Relaxed point defects in Ta2Re3V (P63/mmc)

Each is one defect in a periodic cell, named by the atoms that it adds and removes. Nearby atoms may have rearranged, and its site needn't be the most stable one. Unless it was free, the lattice is the bulk crystal's, which may come from another functional.

Cu in place of one Ta atom (CuRe24Ta15V8), relaxed in r2SCAN:
48
Lattice="-5.208 0 8.1346 -5.208 0 -8.1346 5.208 -9.0205 0" pbc="T T T"
Re -1.315 -8.232 -6.099
Re -2.576 -6.041 -6.108
Re -3.928 -3.747 -6.11
Re -5.208 -1.533 -6.098
Ta 0 -6.016 -4.663
Ta -2.6 -1.507 -4.564
V -2.606 -4.509 -4.072
V -5.208 -0.004 -4.046
Ta -2.608 -7.524 -3.572
Ta -5.208 -2.996 -3.573
Re 0 -7.486 -2.024
Re -3.934 -5.278 -2.026
Re -1.273 -5.275 -2.049
Re 1.273 -5.275 -2.049
Re -2.604 -2.98 -2.048
Re -6.536 -0.765 -2.02
Re -3.88 -0.765 -2.02
Re -1.324 -0.77 -2.03
Ta -2.661 -7.481 -0.474
Ta 2.661 -7.481 -0.474
Ta -5.208 -3.07 -0.466
Ta 0 -3.008 -0.5
V -5.208 -9.011 -0.005
V 0 -9.017 0.021
V -2.611 -4.516 -0.02
Cu -5.208 -6.016 0.522
Ta 0 -6.026 0.478
Ta -7.802 -1.494 0.495
Ta -2.614 -1.494 0.495
Re -1.323 -8.253 2.049
Re 1.323 -8.253 2.049
Re -3.893 -8.232 2.036
Re -2.632 -6.041 2.026
Re -6.471 -3.768 2.023
Re -3.945 -3.768 2.023
Re -1.28 -3.747 2.025
Re -5.208 -1.526 2.045
Ta 0 -6.007 3.606
Ta -2.608 -1.507 3.57
V -2.602 -4.509 4.063
V -5.208 -0.004 4.067
Ta -5.208 -3.005 4.549
Ta -2.6 -7.524 4.563
Re 0 -7.489 6.124
Re -1.274 -5.278 6.108
Re -2.604 -2.98 6.087
Re -3.884 -0.77 6.104
V -2.597 -4.516 8.115

Cu in place of one V atom (CuRe24Ta16V7), relaxed in r2SCAN:
48
Lattice="-5.208 0 8.1346 -5.208 0 -8.1346 5.208 -9.0205 0" pbc="T T T"
Re -1.319 -8.256 -6.101
Re -2.601 -6.045 -6.088
Re -3.934 -3.744 -6.095
Re -5.208 -1.524 -6.108
Ta 0 -6.021 -4.553
Ta -2.617 -1.504 -4.601
V 0 -9.016 -4.058
V -2.6 -4.51 -4.067
Ta -2.617 -7.516 -3.534
Ta -5.208 -3.011 -3.544
Re -6.539 -0.768 -2.052
Re -3.877 -0.768 -2.052
Re 0 -7.489 -2.024
Re -3.934 -5.277 -2.04
Re -1.277 -5.273 -2.025
Re 1.277 -5.273 -2.025
Re -2.601 -2.976 -2.047
Re -1.319 -0.765 -2.034
Ta -2.637 -7.539 -0.482
Ta 2.637 -7.539 -0.482
Ta -5.208 -3.002 -0.487
Ta 0 -2.968 -0.499
V -2.604 -4.51 0
V 2.604 -4.51 0
V -5.208 0 0
Cu 0 0 0
Ta -5.208 -6.053 0.499
Ta 0 -6.018 0.487
Ta -7.845 -1.481 0.482
Ta -2.571 -1.481 0.482
Re -3.889 -8.256 2.034
Re -2.607 -6.045 2.047
Re -6.485 -3.748 2.025
Re -3.931 -3.748 2.025
Re -1.274 -3.744 2.04
Re -5.208 -1.532 2.024
Re -1.331 -8.252 2.052
Re 1.331 -8.252 2.052
Ta 0 -6.009 3.544
Ta -2.591 -1.504 3.534
V -2.608 -4.51 4.067
V -5.208 -0.005 4.058
Ta -2.591 -7.516 4.601
Ta -5.208 -3 4.553
Re 0 -7.496 6.108
Re -1.274 -5.277 6.095
Re -2.607 -2.976 6.088
Re -3.889 -0.765 6.101

Cu in place of one Re atom (CuRe23Ta16V8), relaxed in r2SCAN:
48
Lattice="-5.208 0 8.1346 -5.208 0 -8.1346 5.208 -9.0205 0" pbc="T T T"
V 0.011 -9.018 -8.113
V -2.599 -4.52 -8.131
Re -1.318 -8.261 -6.099
Re -2.598 -6.03 -6.099
Re -3.931 -3.729 -6.099
Re -5.201 -1.531 -6.098
Ta 0.046 -6.013 -4.575
Ta -2.598 -1.495 -4.545
V 0.011 -9.017 -4.084
V -2.599 -4.52 -4.068
Ta -2.599 -7.505 -3.585
Ta -5.21 -3.01 -3.587
Re 0.005 -7.482 -2.032
Re -3.924 -5.281 -2.03
Re -1.274 -5.281 -2.031
Re 1.285 -5.281 -2.035
Re -2.598 -2.972 -2.047
Re -6.528 -0.756 -2.028
Re -3.877 -0.758 -2.035
Re -1.32 -0.756 -2.035
Ta 2.609 -7.505 -0.477
Ta -5.195 -3.011 -0.477
Ta -0.003 -3.011 -0.478
Ta -2.599 -7.531 -0.444
V 0 -9.018 0.022
V -2.599 -4.506 0
Ta -5.162 -6.014 0.51
Ta -0.036 -6.013 0.51
Ta -7.807 -1.496 0.482
Ta -2.599 -1.498 0.487
Re 1.33 -8.261 2.036
Re -3.87 -8.198 2.035
Re -1.327 -8.196 2.036
Cu -2.6 -6.025 2.036
Re -3.906 -3.784 2.035
Re -1.291 -3.784 2.034
Re -6.474 -3.73 2.035
Re -5.205 -1.531 2.036
Ta -0.035 -6.012 3.56
Ta -2.599 -1.498 3.586
V 0 -9.017 4.05
V -2.599 -4.505 4.071
Ta -2.599 -7.53 4.517
Ta -5.195 -3.01 4.547
Re 0.005 -7.482 6.102
Re -1.274 -5.281 6.101
Re -2.598 -2.971 6.119
Re -3.877 -0.758 6.106
